Relaxed point defects in CdCa3O4 (C2/m)

Each is one defect in a periodic cell, named by the atoms that it adds and removes. Nearby atoms may have rearranged, and its site needn't be the most stable one. Unless it was free, the lattice is the bulk crystal's, which may come from another functional.

Na in place of one Ca atom (Ca26Cd9NaO36, charge -1), relaxed in r2SCAN:
72
Lattice="-6.5788 -5.0729 5.746 6.5788 -5.0729 -5.746 10.1366 0 5.7564" pbc="T T T"
O 7.6 -5.074 -3.576
O 4.552 -5.074 -2.179
Ca 3.063 -6.768 -1.419
Ca 8.64 -5.075 -1.415
Ca 3.064 -3.38 -1.416
O 1.546 -8.448 -0.726
O 7.107 -6.765 -0.724
O 1.53 -5.074 -0.727
O 12.673 -5.075 -0.72
O 7.106 -3.386 -0.723
O 1.546 -1.701 -0.727
Cd 5.571 -5.075 0.014
O 4.03 -6.759 0.727
O 9.598 -5.074 0.737
O 4.031 -3.389 0.729
Ca 2.515 -8.447 1.429
Ca 8.084 -6.801 1.424
Ca 2.508 -5.075 1.427
Ca 13.658 -5.075 1.425
Ca 8.085 -3.348 1.425
Ca 2.516 -1.699 1.428
O 6.556 -8.407 2.194
O 1.02 -6.763 2.177
O 12.176 -6.76 2.193
O 6.603 -5.074 2.176
O 1.023 -3.384 2.178
O 12.179 -3.388 2.194
O 6.558 -1.738 2.195
Ca -0.502 -8.451 2.879
Ca 5.058 -6.763 2.883
Ca -0.513 -5.073 2.874
Ca 10.64 -5.074 2.871
Ca 5.062 -3.386 2.884
Ca -0.502 -1.698 2.878
O 3.529 -8.46 3.567
O -2.037 -6.769 3.565
O 9.114 -6.769 3.574
O 3.523 -5.072 3.578
O -2.038 -3.38 3.566
O 9.116 -3.378 3.576
O 3.532 -1.69 3.565
Ca 7.625 -8.476 4.297
Ca -3.516 -5.075 4.326
Ca 7.62 -5.074 4.326
Ca 7.625 -1.672 4.299
Ca 2.041 -6.743 4.368
Ca 2.041 -3.405 4.37
O 6.11 -6.76 5.022
O 0.492 -5.073 4.984
O 6.111 -3.388 5.023
Cd 4.564 -8.455 5.744
Cd 4.566 -1.692 5.743
Cd 10.134 -6.772 5.751
Cd -0.976 -6.74 5.775
Cd 4.533 -5.074 5.772
Cd -0.976 -3.406 5.775
Cd 10.136 -3.375 5.753
Cd 10.138 -0.002 5.754
O 8.592 -8.447 6.486
O 3.084 -6.804 6.458
O -2.555 -5.073 6.477
O 8.6 -5.072 6.473
O 3.086 -3.34 6.457
O 8.593 -1.701 6.486
Ca 7.07 -6.766 7.167
Na 1.508 -5.075 7.178
Ca 7.07 -3.38 7.169
O 5.598 -5.073 7.936
Ca 4.044 -6.743 8.608
Ca -1.471 -5.072 8.594
Ca 4.042 -3.405 8.609
O 2.57 -5.075 9.396

Na in place of one Ca atom (Ca26Cd9NaO36, charge +1), loosely relaxed in r2SCAN:
72
Lattice="-6.5788 -5.0729 5.746 6.5788 -5.0729 -5.746 10.1366 0 5.7564" pbc="T T T"
Cd 6.675 -5.092 -5.599
O 7.626 -5.066 -3.52
Ca 6.077 -3.385 -2.847
O 4.562 -5.093 -2.183
Ca 3.051 -6.785 -1.431
Ca 8.635 -5.051 -1.381
Ca 3.116 -3.433 -1.392
O 12.77 -5.097 -0.776
O 1.482 -8.521 -0.744
O 7.09 -6.739 -0.71
O 1.542 -5.099 -0.731
O 7.127 -3.343 -0.693
O 1.572 -1.685 -0.663
Cd 5.552 -8.431 0.004
Cd 5.578 -5.071 0.033
Cd 11.246 -3.508 -0.042
Cd 0.015 -3.42 0.016
O 4.004 -6.759 0.732
O 9.631 -4.948 0.745
O 4.024 -3.414 0.741
Ca 2.525 -8.448 1.445
Ca 8.077 -6.762 1.418
Ca 2.495 -5.077 1.427
Ca 13.709 -5.121 1.403
Ca 8.044 -3.32 1.485
Ca 2.546 -1.704 1.465
O 12.221 -3.46 2.124
O 6.516 -8.345 2.223
O 1.03 -6.775 2.203
O 12.189 -6.796 2.159
O 6.606 -5.053 2.194
O 1.025 -3.384 2.175
O 6.473 -1.743 2.191
Ca 5.024 -6.726 2.894
Ca -0.528 -5.069 2.851
Ca 10.651 -5.136 2.868
Ca 5.037 -3.391 2.899
Ca -0.488 -1.704 2.898
Ca 10.858 -1.871 3.002
O -2.043 -3.369 3.549
O -2.047 -6.796 3.562
O 9.112 -6.836 3.555
O 9.153 -3.442 3.6
O 3.536 -1.664 3.595
O 3.523 -8.404 3.664
O 3.508 -5.086 3.675
Ca 7.642 -1.73 4.224
Ca 7.561 -8.402 4.29
Ca 1.965 -6.711 4.319
Ca -3.489 -5.074 4.328
Ca 7.633 -5.084 4.325
Ca 2.023 -3.375 4.367
O 0.444 -5.054 4.933
O 6.152 -3.386 5.008
O 6.056 -6.795 5.06
Cd 10.147 -6.794 5.728
Cd 4.597 -1.69 5.713
Cd -1.005 -6.744 5.775
Cd 4.567 -4.994 5.795
O 8.641 -8.508 6.407
O 3.096 -3.26 6.42
O 8.668 -1.666 6.397
O -2.558 -5.051 6.48
O 8.612 -5.11 6.457
Na 1.163 -4.875 7.017
Ca 7.115 -6.786 7.168
O 2.807 -6.249 7.209
Ca 7.114 -3.387 7.15
O 5.645 -5.101 7.908
O 2.597 -5.463 8.542
Ca 4.066 -3.444 8.519
Ca -1.495 -5.073 8.591

One O vacancy (Ca27Cd9O35, charge +2), loosely relaxed in r2SCAN:
71
Lattice="-6.5788 -5.0729 5.746 6.5788 -5.0729 -5.746 10.1366 0 5.7564" pbc="T T T"
O 7.648 -5.073 -3.604
Ca 6.062 -6.756 -2.872
Ca 6.062 -3.392 -2.872
Ca 11.708 -5.074 -2.718
O 4.564 -5.074 -2.152
Ca 3.051 -6.766 -1.422
Ca 8.648 -5.073 -1.43
Ca 3.051 -3.382 -1.422
O 1.574 -8.485 -0.712
O 7.137 -6.754 -0.742
O 1.532 -5.074 -0.711
O 12.699 -5.074 -0.705
O 7.138 -3.394 -0.742
O 1.575 -1.662 -0.712
Cd 5.67 -8.344 -0.041
Cd 11.148 -6.776 0.034
Cd 5.58 -5.073 0.002
Cd 11.149 -3.371 0.034
Cd 5.669 -1.803 -0.043
O 4.039 -6.819 0.722
O 9.634 -5.073 0.719
O 4.038 -3.321 0.722
Ca 8.105 -6.751 1.422
Ca 2.516 -5.073 1.422
Ca 13.662 -5.073 1.439
Ca 8.104 -3.398 1.424
Ca 2.402 -8.345 1.458
Ca 2.401 -1.8 1.459
O 6.549 -8.48 2.128
O 6.59 -5.075 2.148
O 6.549 -1.666 2.128
O 12.18 -6.769 2.191
O 1.014 -6.748 2.187
O 1.015 -3.399 2.188
O 12.179 -3.378 2.192
Ca 10.629 -8.445 2.873
Ca 5.068 -6.769 2.873
Ca -0.512 -5.073 2.875
Ca 10.647 -5.074 2.881
Ca 5.07 -3.379 2.872
Ca 10.629 -1.702 2.872
O 3.546 -8.481 3.507
O 3.546 -1.668 3.509
O 9.106 -6.766 3.573
O -2.027 -6.741 3.641
O 3.531 -5.073 3.561
O -2.025 -3.407 3.645
O 9.107 -3.381 3.573
Ca -3.589 -5.074 4.195
Ca 7.645 -8.45 4.338
Ca 2.077 -6.765 4.334
Ca 7.609 -5.073 4.321
Ca 2.076 -3.384 4.337
Ca 7.645 -1.697 4.338
O 6.095 -6.779 5.021
O 0.477 -5.075 5.046
O 6.095 -3.369 5.022
Cd 10.113 -6.742 5.735
Cd 4.571 -5.074 5.739
Cd 10.113 -3.404 5.736
O 8.615 -8.445 6.485
O 3.031 -6.765 6.47
O 8.587 -5.074 6.484
O 3.033 -3.381 6.47
O 8.613 -1.701 6.485
Ca 7.076 -6.774 7.156
Ca 1.506 -5.072 7.174
Ca 7.076 -3.374 7.156
O 5.595 -5.073 7.924
O 2.53 -5.074 9.319
Cd 3.553 -5.074 11.489

One O vacancy (Ca27Cd9O35, charge +1, atomic moments summing to 0.4 μB), loosely relaxed in r2SCAN:
71
Lattice="-6.5788 -5.0729 5.746 6.5788 -5.0729 -5.746 10.1366 0 5.7564" pbc="T T T"
O 7.633 -5.074 -3.587
Ca 6.063 -6.763 -2.87
Ca 6.063 -3.384 -2.869
Ca 11.687 -5.073 -2.776
O 4.555 -5.074 -2.169
Ca 3.059 -6.767 -1.423
Ca 8.632 -5.074 -1.425
Ca 3.058 -3.382 -1.423
O 1.564 -8.475 -0.72
O 7.102 -6.778 -0.725
O 1.533 -5.074 -0.719
O 12.689 -5.074 -0.715
O 7.102 -3.369 -0.726
O 1.564 -1.673 -0.72
Cd 5.573 -5.073 0.004
Cd 11.146 -3.375 0.02
O 4.034 -6.787 0.726
O 9.616 -5.073 0.72
O 4.034 -3.359 0.726
Ca 2.442 -8.384 1.442
Ca 8.086 -6.761 1.423
Ca 2.516 -5.073 1.424
Ca 13.659 -5.073 1.432
Ca 8.086 -3.385 1.423
Ca 2.442 -1.763 1.442
O 6.588 -8.471 2.173
O 1.025 -6.761 2.178
O 12.174 -6.767 2.185
O 6.596 -5.073 2.165
O 1.025 -3.386 2.177
O 12.174 -3.38 2.185
O 6.588 -1.676 2.173
Ca 5.073 -6.77 2.872
Ca -0.504 -5.073 2.871
Ca 10.646 -5.074 2.878
Ca 5.073 -3.377 2.872
Ca 10.637 -1.696 2.875
O 3.54 -8.472 3.534
O 3.539 -1.675 3.534
O -2.035 -6.754 3.581
O 9.114 -6.765 3.573
O 3.544 -5.074 3.567
O -2.032 -3.394 3.583
O 9.114 -3.382 3.573
Ca -3.549 -5.075 4.239
Ca 7.641 -8.451 4.333
Ca 2.066 -6.76 4.337
Ca 7.618 -5.073 4.321
Ca 2.068 -3.387 4.337
Ca 7.641 -1.697 4.333
O 6.099 -6.772 5.023
O 0.547 -5.072 5.014
O 6.099 -3.376 5.023
Cd -0.985 -6.769 5.739
Cd 10.124 -6.753 5.74
Cd 4.571 -5.074 5.744
Cd -0.984 -3.376 5.739
Cd 10.125 -3.394 5.74
Cd 4.567 -1.699 5.766
O 8.612 -8.452 6.479
O 3.036 -6.767 6.475
O 8.599 -5.073 6.475
O 3.036 -3.378 6.475
O 8.612 -1.695 6.48
Ca 7.081 -6.771 7.161
Ca 1.51 -5.073 7.171
Ca 7.08 -3.376 7.161
O 5.598 -5.073 7.929
Ca 4.058 -3.378 8.621
O 2.537 -5.074 9.321
Cd 3.56 -5.074 11.494

One Ca vacancy (Ca26Cd9O36, charge -2), loosely relaxed in r2SCAN:
71
Lattice="-6.5788 -5.0729 5.746 6.5788 -5.0729 -5.746 10.1366 0 5.7564" pbc="T T T"
Cd 6.597 -5.074 -5.715
O 7.592 -5.074 -3.573
O 4.557 -5.074 -2.175
Ca 3.06 -6.771 -1.421
Ca 8.648 -5.075 -1.407
Ca 3.06 -3.377 -1.421
O 1.559 -8.438 -0.725
O 7.101 -6.767 -0.722
O 1.52 -5.075 -0.728
O 12.684 -5.075 -0.732
O 7.1 -3.384 -0.723
O 1.559 -1.711 -0.724
Cd 5.569 -5.075 0.032
Cd 11.162 -3.405 -0.026
O 4.015 -6.749 0.727
O 9.585 -5.074 0.741
O 4.015 -3.398 0.726
Ca 2.521 -8.446 1.435
Ca 8.08 -6.834 1.426
Ca 2.49 -5.074 1.43
Ca 13.671 -5.074 1.425
Ca 8.08 -3.315 1.425
Ca 2.522 -1.703 1.436
O 6.494 -8.344 2.219
O 1.015 -6.77 2.171
O 12.186 -6.748 2.198
O 6.597 -5.074 2.171
O 1.014 -3.378 2.171
O 12.185 -3.399 2.198
O 6.496 -1.803 2.218
Ca -0.532 -5.074 2.845
Ca -0.509 -8.442 2.886
Ca 5.037 -6.749 2.9
Ca 10.638 -5.075 2.859
Ca 5.036 -3.399 2.9
Ca -0.508 -1.707 2.886
O 3.516 -8.465 3.556
O -2.051 -6.77 3.555
O 9.116 -6.773 3.569
O 3.49 -5.075 3.588
O -2.051 -3.378 3.555
O 9.115 -3.375 3.568
O 3.517 -1.684 3.557
Ca 7.636 -8.491 4.256
Ca -3.52 -5.074 4.325
Ca 7.61 -5.075 4.312
Ca 7.637 -1.657 4.256
Ca 2.02 -6.72 4.417
Ca 2.02 -3.43 4.418
O 0.437 -5.075 4.907
O 6.122 -6.756 5.015
O 6.122 -3.392 5.014
Cd 10.129 -6.781 5.741
Cd 10.129 -3.368 5.741
Cd 4.583 -1.673 5.72
Cd -0.937 -6.716 5.804
Cd 4.489 -5.075 5.793
Cd -0.938 -3.432 5.804
O 3.16 -6.876 6.426
O 3.16 -3.272 6.427
O 8.584 -8.435 6.493
O -2.555 -5.073 6.47
O 8.589 -5.073 6.454
O 8.584 -1.713 6.494
Ca 7.056 -6.773 7.156
Ca 7.056 -3.375 7.156
O 5.589 -5.074 7.938
Ca 4.013 -6.728 8.591
Ca -1.432 -5.074 8.557
Ca 4.014 -3.42 8.591
O 2.624 -5.073 9.5

One Ca vacancy (Ca26Cd9O36, charge -1, atomic moments summing to 0.9 μB), loosely relaxed in r2SCAN:
71
Lattice="-6.5788 -5.0729 5.746 6.5788 -5.0729 -5.746 10.1366 0 5.7564" pbc="T T T"
Cd 6.602 -5.074 -5.7
O 7.584 -5.074 -3.59
O 4.551 -5.073 -2.178
Ca 3.062 -6.77 -1.416
Ca 8.641 -5.077 -1.416
Ca 3.062 -3.379 -1.413
O 1.544 -8.449 -0.723
O 7.101 -6.761 -0.723
O 1.519 -5.075 -0.732
O 12.66 -5.072 -0.72
O 7.103 -3.387 -0.721
O 1.544 -1.701 -0.725
Cd 5.562 -5.074 0.027
O 4.018 -6.755 0.73
O 9.61 -5.074 0.726
O 4.017 -3.394 0.73
Ca 2.524 -8.444 1.433
Ca 8.059 -6.827 1.426
Ca 2.49 -5.076 1.425
Ca 13.672 -5.075 1.437
Ca 8.057 -3.326 1.431
Ca 2.524 -1.703 1.433
O 6.5 -8.345 2.223
O 1.015 -6.773 2.17
O 12.177 -6.751 2.188
O 6.601 -5.076 2.171
O 1.016 -3.376 2.171
O 12.177 -3.395 2.184
O 6.505 -1.799 2.221
Ca -0.535 -5.073 2.84
Ca -0.515 -8.438 2.888
Ca 5.034 -6.741 2.893
Ca 10.637 -5.076 2.872
Ca 5.038 -3.404 2.892
Ca -0.517 -1.711 2.887
O 3.522 -8.462 3.574
O -2.055 -6.772 3.556
O 9.108 -6.776 3.565
O 3.491 -5.073 3.606
O -2.054 -3.379 3.557
O 9.109 -3.371 3.565
O 3.522 -1.686 3.568
Ca 7.632 -8.48 4.259
Ca -3.511 -5.074 4.328
Ca 7.611 -5.072 4.31
Ca 7.632 -1.669 4.26
Ca 2.006 -6.723 4.396
Ca 2.005 -3.426 4.402
O 0.439 -5.076 4.911
O 6.11 -6.766 5.026
O 6.11 -3.38 5.024
Cd 4.596 -8.48 5.714
Cd 10.131 -6.771 5.745
Cd 10.132 -3.377 5.747
Cd 4.593 -1.672 5.713
Cd -0.941 -6.719 5.799
Cd 4.516 -5.072 5.778
Cd -0.94 -3.43 5.798
O 3.175 -6.892 6.423
O 8.583 -5.074 6.447
O 3.174 -3.262 6.425
O 8.59 -8.447 6.477
O -2.551 -5.072 6.474
O 8.589 -1.699 6.476
Ca 7.067 -6.767 7.165
Ca 7.067 -3.376 7.167
O 5.576 -5.074 7.928
Ca -1.43 -5.074 8.548
Ca 4.036 -6.746 8.61
Ca 4.033 -3.404 8.608
O 2.634 -5.076 9.513

One Cd vacancy (Ca27Cd8O36, charge -2), loosely relaxed in r2SCAN:
71
Lattice="-6.5788 -5.0729 5.746 6.5788 -5.0729 -5.746 10.1366 0 5.7564" pbc="T T T"
O 7.687 -5.069 -3.429
O 4.583 -5.078 -2.202
Ca 3.081 -6.748 -1.44
Ca 8.648 -5.075 -1.398
Ca 3.084 -3.407 -1.443
O 1.628 -8.34 -0.774
O 1.639 -1.808 -0.778
O 7.106 -6.773 -0.712
O 1.532 -5.076 -0.73
O 12.675 -5.075 -0.724
O 7.107 -3.376 -0.713
Cd 5.587 -5.075 -0.009
Cd 11.151 -3.376 0.023
Cd 5.559 -1.699 -0.017
O 4.045 -6.752 0.73
O 4.045 -3.393 0.729
O 9.604 -5.074 0.759
Ca 2.457 -8.494 1.381
Ca 8.087 -6.777 1.435
Ca 2.503 -5.075 1.396
Ca 13.729 -5.071 1.393
Ca 8.088 -3.371 1.436
Ca 2.453 -1.652 1.383
O 6.576 -8.448 2.173
O 1.034 -6.767 2.177
O 12.154 -6.755 2.17
O 6.609 -5.074 2.188
O 1.036 -3.382 2.177
O 12.152 -3.389 2.17
O 6.578 -1.699 2.171
Ca -0.486 -8.494 2.793
Ca -0.476 -1.653 2.793
Ca 5.066 -6.766 2.875
Ca -0.523 -5.074 2.855
Ca 10.655 -5.074 2.895
Ca 5.067 -3.38 2.875
Ca 5.065 -0.002 2.874
Ca 10.618 -8.495 2.955
Ca 10.61 -1.654 2.961
O 3.555 -8.449 3.579
O -2.022 -6.756 3.582
O 9.099 -6.769 3.574
O 3.524 -5.073 3.563
O -2.018 -3.389 3.579
O 9.097 -3.384 3.575
O 3.555 -1.699 3.58
Ca 2.046 -6.774 4.315
Ca 2.045 -3.372 4.317
Ca 7.677 -8.496 4.369
Ca -3.596 -5.068 4.355
Ca 7.63 -5.076 4.356
Ca 7.681 -1.651 4.366
O 6.087 -6.755 5.021
O 0.525 -5.074 4.991
O 6.09 -3.393 5.021
Cd -1.02 -3.375 5.729
Cd 10.132 -6.847 5.755
Cd 4.548 -5.072 5.759
Cd 10.136 -3.295 5.753
Cd 4.573 -1.7 5.77
O 8.5 -8.34 6.526
O 3.026 -6.769 6.463
O -2.544 -5.073 6.473
O 8.601 -5.071 6.48
O 3.026 -3.377 6.463
O 8.497 -1.808 6.529
Ca 1.482 -5.072 7.147
Ca 7.052 -6.745 7.191
Ca 7.047 -3.405 7.196
O 5.549 -5.078 7.951
O 2.446 -5.071 9.175

One Cd vacancy (Ca27Cd8O36, charge -1, atomic moments summing to 0.9 μB), loosely relaxed in r2SCAN:
71
Lattice="-6.5788 -5.0729 5.746 6.5788 -5.0729 -5.746 10.1366 0 5.7564" pbc="T T T"
O 7.686 -5.078 -3.43
O 4.584 -5.069 -2.208
Ca 3.103 -6.736 -1.445
Ca 8.651 -5.072 -1.384
Ca 3.097 -3.4 -1.443
O 1.627 -8.325 -0.775
O 1.618 -1.817 -0.77
O 7.105 -6.774 -0.714
O 1.521 -5.07 -0.722
O 12.679 -5.075 -0.719
O 7.103 -3.375 -0.714
Cd 5.56 -8.448 -0.014
Cd 5.592 -5.075 -0.005
Cd 5.559 -1.699 -0.015
O 4.043 -6.753 0.725
O 4.048 -3.395 0.725
O 9.613 -5.074 0.757
Ca 2.466 -8.487 1.395
Ca 8.087 -6.771 1.436
Ca 2.511 -5.067 1.413
Ca 13.721 -5.072 1.395
Ca 8.086 -3.376 1.434
Ca 2.472 -1.663 1.387
O 6.58 -8.45 2.165
O 1.032 -6.763 2.163
O 12.16 -6.753 2.172
O 6.604 -5.073 2.182
O 1.026 -3.378 2.167
O 12.158 -3.397 2.171
O 6.581 -1.696 2.165
Ca -0.476 -8.485 2.803
Ca -0.484 -1.663 2.811
Ca 10.606 -8.485 2.944
Ca 5.067 -6.767 2.875
Ca -0.513 -5.078 2.863
Ca 10.646 -5.07 2.888
Ca 5.066 -3.38 2.876
Ca 10.618 -1.66 2.943
Ca 5.067 -0.002 2.875
O 3.554 -8.451 3.584
O -2.023 -6.753 3.578
O 9.104 -6.766 3.585
O 3.528 -5.075 3.568
O -2.032 -3.399 3.579
O 9.104 -3.379 3.585
O 3.55 -1.696 3.585
Ca 2.046 -6.774 4.315
Ca 7.622 -5.074 4.337
Ca 2.047 -3.377 4.316
Ca 7.665 -8.487 4.359
Ca -3.589 -5.083 4.357
Ca 7.661 -1.665 4.358
O 6.089 -6.753 5.024
O 0.521 -5.074 4.994
O 6.085 -3.395 5.026
Cd 4.573 -8.447 5.765
Cd 10.133 -6.841 5.754
Cd 4.541 -5.075 5.756
Cd 10.135 -3.312 5.753
Cd 4.573 -1.699 5.764
O 8.507 -8.329 6.522
O 3.028 -6.772 6.465
O -2.546 -5.071 6.47
O 8.612 -5.081 6.472
O 3.029 -3.375 6.464
O 8.514 -1.819 6.522
Ca 1.481 -5.073 7.136
Ca 7.03 -6.744 7.197
Ca 7.036 -3.406 7.191
O 5.55 -5.068 7.958
O 2.446 -5.078 9.182

One interstitial O atom (Ca27Cd9O37, charge -2), loosely relaxed in r2SCAN:
73
Lattice="-6.5788 -5.0729 5.746 6.5788 -5.0729 -5.746 10.1366 0 5.7564" pbc="T T T"
O 7.559 -5.078 -3.617
Ca 6.061 -6.76 -2.856
Ca 6.096 -3.381 -2.857
O 4.521 -5.083 -2.17
Ca 8.701 -5.098 -1.451
Ca 3.034 -6.762 -1.406
Ca 3.003 -3.382 -1.404
O 7.463 -3.386 -1.124
O 1.474 -5.113 -0.753
O 1.475 -1.653 -0.752
O 1.558 -8.454 -0.714
O 7.116 -6.782 -0.724
O 12.683 -5.056 -0.669
Cd 5.543 -5.153 -0.063
Cd 5.581 -8.452 0.022
Cd 0.012 -3.383 0.02
Cd 11.132 -3.382 0.005
O 4.032 -6.783 0.728
O 9.636 -5.096 0.722
O 3.494 -3.383 0.713
O 5.971 -3.375 0.865
Ca 8.107 -6.767 1.441
Ca 2.448 -5.095 1.433
Ca 8.026 -3.382 1.371
Ca 2.448 -1.67 1.433
Ca 2.509 -8.455 1.459
Ca 13.649 -5.063 1.452
O 0.981 -6.759 2.131
O 6.623 -8.455 2.168
O 12.175 -6.763 2.201
O 0.934 -3.382 2.234
O 12.144 -3.381 2.185
O 6.739 -5.284 2.395
O 6.741 -1.474 2.399
Ca 5.093 -3.381 2.798
Ca 5.11 -6.755 2.885
Ca -0.518 -5.077 2.89
Ca 10.618 -5.071 2.873
Ca 10.618 -1.692 2.874
Ca 5.11 -0.008 2.886
O 3.638 -8.455 3.544
O -2.06 -6.753 3.575
O 9.152 -6.799 3.61
O 3.568 -5.056 3.559
O -2.054 -3.382 3.595
O 9.137 -3.382 3.616
O 3.569 -1.711 3.561
Ca 7.616 -8.455 4.33
Ca 2.119 -6.739 4.298
Ca -3.546 -5.072 4.339
Ca 2.078 -3.382 4.318
Ca 7.654 -5.077 4.377
Ca 7.654 -1.687 4.377
O 0.538 -5.055 5.022
O 6.105 -6.78 5.076
O 6.114 -3.383 5.062
Cd -1.044 -6.674 5.684
Cd 4.587 -5.065 5.732
Cd 4.588 -1.7 5.732
Cd 10.124 -10.132 5.763
Cd 10.123 -6.778 5.764
O 8.573 -8.454 6.477
O 3.057 -6.74 6.47
O -2.549 -5.052 6.474
O 8.59 -5.071 6.533
O 3.068 -3.381 6.472
O 8.59 -1.691 6.533
Ca 7.07 -6.773 7.197
Ca 1.53 -5.067 7.187
Ca 7.079 -3.382 7.195
O 5.595 -5.073 7.946
Ca 4.075 -3.381 8.634
O 2.575 -5.037 9.357

One interstitial O atom (Ca27Cd9O37, charge -1, atomic moments summing to 0.9 μB), loosely relaxed in r2SCAN:
73
Lattice="-6.5788 -5.0729 5.746 6.5788 -5.0729 -5.746 10.1366 0 5.7564" pbc="T T T"
Cd 6.549 -5.057 -5.716
O 7.551 -5.066 -3.548
Ca 6.097 -3.381 -2.711
O 4.52 -5.117 -2.152
Ca 3.006 -6.773 -1.411
Ca 8.74 -5.118 -1.432
Ca 3.095 -3.382 -1.313
O 7.553 -3.38 -0.939
O 1.521 -8.455 -0.702
O 7.163 -6.814 -0.734
O 1.498 -5.097 -0.72
O 12.695 -5.06 -0.687
O 1.5 -1.667 -0.72
Cd 5.583 -8.454 0.021
Cd -0.03 -6.779 0.03
Cd 5.547 -5.413 -0.036
Cd 11.139 -3.381 0.033
O 5.748 -3.381 0.306
O 9.645 -5.092 0.742
O 3.988 -6.815 0.758
O 3.593 -3.384 0.9
Ca 7.971 -3.381 1.325
Ca 8.136 -6.77 1.445
Ca 2.467 -8.454 1.478
Ca 2.42 -5.111 1.457
Ca 13.655 -5.064 1.462
Ca 2.424 -1.652 1.457
O 6.626 -8.454 2.162
O 0.973 -6.772 2.197
O 12.172 -6.772 2.201
O 0.939 -3.381 2.216
O 12.179 -3.381 2.227
O 6.667 -1.577 2.25
O 6.667 -5.183 2.251
Ca 5.091 -3.382 2.673
Ca 5.107 -10.14 2.903
Ca 10.645 -8.455 2.89
Ca 5.107 -6.769 2.903
Ca -0.522 -5.063 2.872
Ca 10.632 -5.056 2.888
Ca -0.522 -1.7 2.871
Ca 10.632 -1.707 2.888
O 3.634 -8.455 3.556
O 9.129 -6.784 3.6
O -2.058 -6.72 3.594
O 3.605 -5.056 3.561
O -2.049 -3.382 3.617
O 9.112 -3.382 3.584
O 3.605 -1.705 3.56
Ca 2.164 -6.718 4.312
Ca -3.572 -5.063 4.334
Ca 7.632 -5.068 4.335
Ca 2.123 -3.382 4.3
Ca 7.631 -1.696 4.334
Ca 7.63 -8.454 4.358
O 0.586 -5.022 5.011
O 6.118 -3.382 5.03
O 6.117 -6.777 5.059
Cd -1.028 -6.422 5.711
Cd 4.605 -5.055 5.736
Cd 4.606 -1.708 5.736
Cd 10.136 -3.381 5.754
O 8.592 -8.454 6.522
O 3.068 -6.742 6.488
O 8.589 -5.069 6.502
O -2.59 -5.02 6.504
O 3.066 -3.38 6.476
O 8.589 -1.693 6.501
Ca 7.077 -6.771 7.207
Ca 1.559 -5.065 7.19
Ca 7.076 -3.382 7.18
O 5.593 -5.064 7.947
O 2.55 -5.052 9.346

One interstitial Ca atom (Ca28Cd9O36, charge +2), relaxed in r2SCAN:
73
Lattice="-6.5788 -5.0729 5.746 6.5788 -5.0729 -5.746 10.1366 0 5.7564" pbc="T T T"
O 7.588 -5.077 -3.556
Ca 11.649 -5.076 -2.848
O 4.518 -5.092 -2.217
Ca 2.963 -6.811 -1.442
Ca 8.654 -5.066 -1.419
Ca 3.03 -3.382 -1.421
O 7.188 -3.381 -0.776
O 1.495 -8.455 -0.719
O 7.155 -6.798 -0.745
O 1.543 -5.091 -0.716
O 12.694 -5.086 -0.73
O 1.544 -1.673 -0.716
Cd 5.426 -5.581 -0.314
Cd 5.568 -8.452 0.039
Cd 16.696 -5.065 0.015
Cd 0.026 -3.382 -0.01
Cd 11.154 -6.734 0.089
O 9.666 -5.095 0.745
O 3.904 -3.383 0.73
O 3.979 -6.806 0.754
Ca 5.989 -3.375 0.962
Ca 8.102 -6.76 1.44
Ca 2.496 -5.076 1.433
Ca 13.656 -5.071 1.414
Ca 2.497 -1.688 1.432
Ca 2.466 -8.455 1.452
Ca 8.504 -3.383 1.512
O 6.585 -8.454 2.142
O 1.009 -6.758 2.189
O 12.176 -6.776 2.2
O 6.606 -5.043 2.194
O 1.024 -3.381 2.17
O 12.164 -3.382 2.181
O 6.609 -1.717 2.201
Ca -0.483 -5.04 2.77
Ca -0.483 -1.723 2.773
Ca -0.496 -8.455 2.859
Ca 10.611 -8.454 2.872
Ca 5.07 -6.761 2.897
Ca 10.692 -5.106 2.928
Ca 4.917 -3.382 3.302
O -2.061 -6.745 3.526
O 3.566 -8.455 3.585
O 9.107 -6.759 3.569
O 3.527 -5.088 3.613
O -2.008 -3.383 3.634
O 9.173 -3.382 3.62
O 3.527 -1.676 3.614
Ca 7.634 -8.455 4.328
Ca 2.076 -6.771 4.326
Ca -3.618 -5.023 4.303
Ca 2.02 -3.382 4.34
Ca 7.649 -5.076 4.353
Ca 7.65 -1.687 4.353
O 6.115 -6.75 5.014
O 0.578 -5.041 5.001
O 6.129 -3.382 5.118
Cd -1.157 -6.246 5.426
Cd 4.65 -8.455 5.72
Cd 10.118 -6.772 5.76
Cd 4.575 -5.102 5.835
O 8.593 -8.454 6.482
O 3.087 -6.741 6.492
O 8.604 -5.067 6.476
O -2.601 -5.03 6.501
O 3.029 -3.381 6.472
O 8.604 -1.696 6.477
Ca 7.076 -6.765 7.159
Ca 1.523 -5.077 7.186
Ca 7.094 -3.382 7.2
O 5.596 -5.06 7.946
Ca 4.112 -6.732 8.674
O 2.529 -5.077 9.316
